Relaxed crystal structures

NaInCl4 (Pbcn), relaxed in r2SCAN+rVV10:
{"group": "Pbcn", "cell": {"a": 6.137, "b": 15.416, "c": 6.409}, "sites": [["In", "4c", 0, 0.0715, 0.25], ["Na", "4c", 0, 0.32, 0.25], ["Cl", "8d", 0.2322, 0.0501, 0.9223], ["Cl", "8d", 0.241, 0.1817, 0.398]]}

InVO4 (I-4), relaxed in r2SCAN+rVV10:
{"group": "I-4", "cell": {"a": 5.439, "c": 8.427}, "sites": [["In", "2a", 0, 0, 0], ["V", "2c", 0, 0.5, 0.25], ["O", "8g", 0.1328, 0.2781, 0.1355]]}

InVO4 (P-1), no spin, relaxed in r2SCAN+rVV10:
{"group": "P-1", "cell": {"a": 4.729, "b": 5.622, "c": 4.954, "alpha": 91.58, "beta": 92.28, "gamma": 92.69}, "sites": [["In", "2i", 0.5044, 0.6984, 0.2611], ["V", "2i", -0.0244, 0.1815, 0.2458], ["O", "2i", 0.2156, 0.9014, 0.4645], ["O", "2i", 0.7924, 0.902, 0.0504], ["O", "2i", 0.2493, 0.3768, 0.3849], ["O", "2i", 0.7517, 0.3781, 0.1055]]}
